Crystal record: Ca4Fe4P4CN3 (I4mm)

This crystal was modelled from CaFePN (P4/nmm; itself a constructed crystal) by replacing 25% of the N by C in an ordered pattern.

The geometry is from r2SCAN (our DFT code, 500 eV cutoff) under symmetry constraints. Values from the hybrid HSE06 (our DFT code) and PBEsol (our DFT code) follow a separate relaxation.

Computing times, on virtual CPUs of a shared AMD EPYC server
Method | k-points | One run
r2SCAN (our DFT code) | 6×6×6 | 2 min on 1 CPU
PBEsol (our DFT code) | 6×6×6 | 70 s on 1 CPU
r2SCAN+rVV10 (our DFT code) | 6×6×6 | 77 s on 1 CPU
r2SCAN-L (VASP) | 6×6×6 | not given
HSE06 (our DFT code) | 6×6×6 | 1.9 min on 8 CPUs
PBEsol+DMFT (w2dynamics) | 8×8×8 | not given
One run is the wall time to compute the 16-atom cell from scratch, at fixed geometry with those k-points, plus any analysis of its bands, orbitals and charges, which differs between methods. DMFT's k-points and times are for primitive cells, which can have fewer atoms, and one run covers its bands and all the iterations of its loop.

The properties listed below are for a state with no moment on Fe. The formation energy's elemental references include diamond-cubic C and orthorhombic P. HSE06 tends to make a metal's bands too wide and its moments too large, so a GGA is often nearer to measurement. The density of states is a broadened average over interpolated bands, and can be 20% or more from the value at the Fermi level itself.

The crystal is tetragonal (I4mm). Its primitive cell in extended XYZ format, in Å:
16
Lattice="-3.6411 3.6411 0 -3.6411 -3.6411 0 3.6411 0 8.1567" pbc="T T T"
C 1.821 0 5.257
N -1.821 0 5.329
N -3.641 -1.821 2.855
N -3.641 1.821 2.855
P 1.821 0 6.939
P -1.821 0 6.97
P -3.641 -1.821 1.214
P -3.641 1.821 1.214
Ca -5.462 0 2.809
Ca -1.821 0 2.899
Ca 0 1.821 5.26
Ca 0 -1.821 5.26
Fe -0.006 0 0.02
Fe -3.635 0 0.02
Fe -1.821 -1.814 0.02
Fe -1.821 1.814 0.02

Property | r2SCAN | HSE06 | PBEsol
Formation energy (eV/atom) | −0.818 | −0.503 | −0.913
Volume per atom (Å³) | 13.52 | 13.43 | 13.31
Density of states within 0.4 eV of E_F (states/eV per atom) | 0.40 | 0.19 | 0.44

It has no band gap in r2SCAN, and the states at the Fermi level are mainly Fe d. It has none in HSE06 either. Dynamical mean-field theory (PBEsol+DMFT in w2dynamics; U = 7.2 eV and J = 0.82 eV on Fe d; a static U of 6 eV on N p and 2 eV on P p) describes the paramagnet at 600 K. Such results depend on U and J, and some true Mott insulators stay metals. The paramagnet is a Fermi liquid. It has a mass enhancement of 1.4 and no large unscreened d moment.

At 0 K, the machine-learned potential PET-OMat-S finds no imaginary vibration in a supercell of 64 atoms. Its r2SCAN energy of mixing from CaFePN and CaFePC in the P4/nmm structure is +9 meV/atom.